Relaxed surfaces of Tc3P (C2/m)

Miller indices refer to the conventional cell with roughly a = 9.7 Å, b = 2.9 Å, c = 17.2 Å, beta = 117.8°. A slab's termination, or an adsorbate's site, needn't be the most stable one. Unless it was free, the lattice is the bulk crystal's, which may come from another functional.

A (001) slab (8 P and 24 Tc atoms), relaxed in r2SCAN:
32
Lattice="5.0608 0 0 1.6418 5.5263 0 0 0 29.6269" pbc="T T F"
P 4.997 0.034 7.33
Tc 4.6 4.674 8.328
Tc 3.77 1.853 8.375
Tc 1.351 1.099 9.066
Tc 2.101 3.901 9.081
P 5.066 3.006 9.932
P 4.14 0.268 10.072
Tc 3.742 4.87 10.908
Tc 2.953 2.159 10.971
Tc 0.473 1.363 11.697
Tc 1.269 4.131 11.706
Tc 3.36 0.51 13.105
Tc 4.182 3.265 13.107
Tc 1.686 2.505 13.881
Tc 2.506 5.269 13.868
P 4.66 1.623 14.813
P 5.481 4.386 14.813
Tc 2.573 0.74 15.746
Tc 3.395 3.503 15.759
Tc 0.898 2.736 16.522
Tc 1.719 5.507 16.52
Tc 3.786 1.882 17.93
Tc 4.632 4.641 17.921
Tc 1.306 1.086 18.656
Tc 2.159 3.901 18.719
P 5.18 2.977 19.555
P 4.253 0.239 19.695
Tc 3.8 4.87 20.546
Tc 2.908 2.146 20.56
Tc 0.489 1.392 21.252
Tc 1.301 4.098 21.299
P 4.323 3.211 22.297

A (001) slab with N added as an adsorbate (1 N, 16 P and 48 Tc atoms), relaxed in r2SCAN with the first 34 atoms held:
65
Lattice="-3.419 5.5263 0 -6.7026 -5.5263 0 0 0 29.6269" pbc="T T F"
P -5.125 0.034 6.08
P -0.064 0.034 6.08
Tc -7.163 -0.852 7.078
Tc -2.102 -0.852 7.078
Tc -6.352 1.853 7.125
Tc -1.291 1.853 7.125
Tc -4.602 -1.625 7.831
Tc -8.771 1.099 7.816
Tc -3.71 1.099 7.816
Tc -2.96 3.901 7.831
P -6.697 -2.52 8.682
P -5.055 3.006 8.682
P -5.982 0.268 8.822
P -0.921 0.268 8.822
Tc -8.022 -0.656 9.658
Tc -2.961 -0.656 9.658
Tc -7.169 2.159 9.721
Tc -2.108 2.159 9.721
Tc -6.23 -4.163 10.447
Tc -4.588 1.363 10.447
Tc -5.434 -1.395 10.456
Tc -3.792 4.131 10.456
Tc -7.582 -2.261 11.857
Tc -6.761 0.51 11.855
Tc -1.7 0.51 11.855
Tc -5.94 3.265 11.857
Tc -5.016 -3.021 12.631
Tc -9.257 -0.258 12.618
Tc -4.197 -0.258 12.618
Tc -3.374 2.505 12.631
P -7.104 -3.904 13.563
P -6.283 -1.141 13.563
P -5.462 1.623 13.563
P -4.641 4.386 13.563
Tc -8.365 -2.031 14.508
Tc -3.307 -2.02 14.507
Tc -7.543 0.74 14.501
Tc -2.499 0.743 14.486
Tc -5.802 -2.788 15.284
Tc -10.055 -0.02 15.273
Tc -4.974 -0.022 15.289
Tc -4.169 2.737 15.283
Tc -7.151 -0.877 16.648
Tc -2.095 -0.864 16.68
Tc -6.364 1.889 16.675
Tc -1.285 1.864 16.665
Tc -5.405 -4.439 17.415
Tc -3.796 1.106 17.441
Tc -4.586 -1.626 17.522
Tc -2.913 3.895 17.456
P -6.643 -2.574 18.257
P -4.974 3.028 18.263
P -5.889 0.265 18.417
P -0.789 0.22 18.456
Tc -7.934 -0.688 19.277
Tc -2.136 2.15 19.295
Tc -2.889 -0.695 19.372
Tc -7.178 2.149 19.35
Tc -6.214 -4.092 20.01
Tc -3.736 4.049 20.047
Tc -5.374 -1.413 20.128
Tc -4.528 1.328 20.09
P -7.485 -2.324 21.071
N -4.286 -0.211 21.11
P -5.722 3.152 21.101

A (001) slab with N added as an adsorbate (1 N, 16 P and 48 Tc atoms), relaxed in r2SCAN with the first 34 atoms held:
65
Lattice="-3.419 5.5263 0 -6.7026 -5.5263 0 0 0 29.6269" pbc="T T F"
P -5.125 0.034 6.08
P -0.064 0.034 6.08
Tc -7.163 -0.852 7.078
Tc -2.102 -0.852 7.078
Tc -6.352 1.853 7.125
Tc -1.291 1.853 7.125
Tc -4.602 -1.625 7.831
Tc -8.771 1.099 7.816
Tc -3.71 1.099 7.816
Tc -2.96 3.901 7.831
P -6.697 -2.52 8.682
P -5.055 3.006 8.682
P -5.982 0.268 8.822
P -0.921 0.268 8.822
Tc -8.022 -0.656 9.658
Tc -2.961 -0.656 9.658
Tc -7.169 2.159 9.721
Tc -2.108 2.159 9.721
Tc -6.23 -4.163 10.447
Tc -4.588 1.363 10.447
Tc -5.434 -1.395 10.456
Tc -3.792 4.131 10.456
Tc -7.582 -2.261 11.857
Tc -6.761 0.51 11.855
Tc -1.7 0.51 11.855
Tc -5.94 3.265 11.857
Tc -5.016 -3.021 12.631
Tc -9.257 -0.258 12.618
Tc -4.197 -0.258 12.618
Tc -3.374 2.505 12.631
P -7.104 -3.904 13.563
P -6.283 -1.141 13.563
P -5.462 1.623 13.563
P -4.641 4.386 13.563
Tc -8.365 -2.024 14.514
Tc -3.304 -2.025 14.508
Tc -7.542 0.738 14.505
Tc -2.489 0.734 14.5
Tc -5.8 -2.794 15.277
Tc -10.042 -0.021 15.264
Tc -4.974 -0.019 15.272
Tc -4.156 2.736 15.269
Tc -7.123 -0.885 16.652
Tc -2.06 -0.886 16.674
Tc -6.332 1.87 16.692
Tc -1.258 1.871 16.676
Tc -5.387 -4.425 17.402
Tc -4.543 -1.636 17.442
Tc -3.746 1.085 17.399
Tc -2.897 3.891 17.456
P -6.599 -2.548 18.309
P -4.923 2.972 18.343
P -0.755 0.215 18.449
P -5.844 0.25 18.461
Tc -7.941 -0.64 19.27
Tc -2.868 -0.625 19.28
Tc -7.187 2.106 19.297
Tc -2.136 2.119 19.289
Tc -6.224 -4.13 20.015
Tc -5.388 -1.433 20.031
Tc -4.516 1.393 20.032
Tc -3.701 4.071 20.07
N -3.553 -1.939 20.765
P -7.455 -2.303 21.03
P -5.463 3.121 21.356

A (001) slab with O added as an adsorbate (1 O, 16 P and 48 Tc atoms), relaxed in r2SCAN with the first 34 atoms held:
65
Lattice="-3.419 5.5263 0 -6.7026 -5.5263 0 0 0 29.6269" pbc="T T F"
P -5.125 0.034 6.08
P -0.064 0.034 6.08
Tc -7.163 -0.852 7.078
Tc -2.102 -0.852 7.078
Tc -6.352 1.853 7.125
Tc -1.291 1.853 7.125
Tc -4.602 -1.625 7.831
Tc -8.771 1.099 7.816
Tc -3.71 1.099 7.816
Tc -2.96 3.901 7.831
P -6.697 -2.52 8.682
P -5.055 3.006 8.682
P -5.982 0.268 8.822
P -0.921 0.268 8.822
Tc -8.022 -0.656 9.658
Tc -2.961 -0.656 9.658
Tc -7.169 2.159 9.721
Tc -2.108 2.159 9.721
Tc -6.23 -4.163 10.447
Tc -4.588 1.363 10.447
Tc -5.434 -1.395 10.456
Tc -3.792 4.131 10.456
Tc -7.582 -2.261 11.857
Tc -6.761 0.51 11.855
Tc -1.7 0.51 11.855
Tc -5.94 3.265 11.857
Tc -5.016 -3.021 12.631
Tc -9.257 -0.258 12.618
Tc -4.197 -0.258 12.618
Tc -3.374 2.505 12.631
P -7.104 -3.904 13.563
P -6.283 -1.141 13.563
P -5.462 1.623 13.563
P -4.641 4.386 13.563
Tc -8.366 -2.021 14.51
Tc -3.306 -2.03 14.51
Tc -7.556 0.742 14.493
Tc -2.487 0.742 14.498
Tc -5.807 -2.792 15.28
Tc -10.041 -0.024 15.282
Tc -4.989 -0.019 15.275
Tc -4.162 2.74 15.283
Tc -7.143 -0.88 16.661
Tc -2.094 -0.875 16.654
Tc -6.343 1.869 16.665
Tc -1.305 1.888 16.679
Tc -5.438 -4.432 17.433
Tc -3.763 1.094 17.409
Tc -4.554 -1.625 17.465
Tc -2.946 3.914 17.513
P -6.603 -2.538 18.272
P -4.994 2.973 18.272
P -0.834 0.259 18.425
P -5.803 0.23 18.465
Tc -7.905 -0.658 19.257
Tc -2.873 -0.685 19.296
Tc -7.209 2.12 19.294
Tc -2.119 2.177 19.344
Tc -5.407 -1.512 20.049
Tc -4.554 1.475 20.018
Tc -6.2 -4.204 20.102
Tc -3.714 4.138 20.147
P -7.437 -2.295 21.065
P -5.903 3.2 21.055
O -9.941 -0.049 21.393
